Relaxed crystal structures

TbNi2Al (P63/mmc), relaxed in r2SCAN:
{"group": "P6_3/mmc", "cell": {"a": 4.123, "c": 8.963}, "sites": [["Tb", "2c", "1/3", "2/3", 0.25], ["Ni", "4f", "1/3", "2/3", 0.5582], ["Al", "2a", 0, 0, 0]]}

CaNi3Al2 (Cmmm), relaxed in r2SCAN:
{"group": "Cmmm", "cell": {"a": 5.241, "b": 8.628, "c": 3.962}, "sites": [["Ca", "2a", 0, 0, 0], ["Ni", "4i", 0, 0.332, 0], ["Ni", "2c", 0.5, 0, 0.5], ["Al", "4f", 0.25, 0.25, 0.5]]}
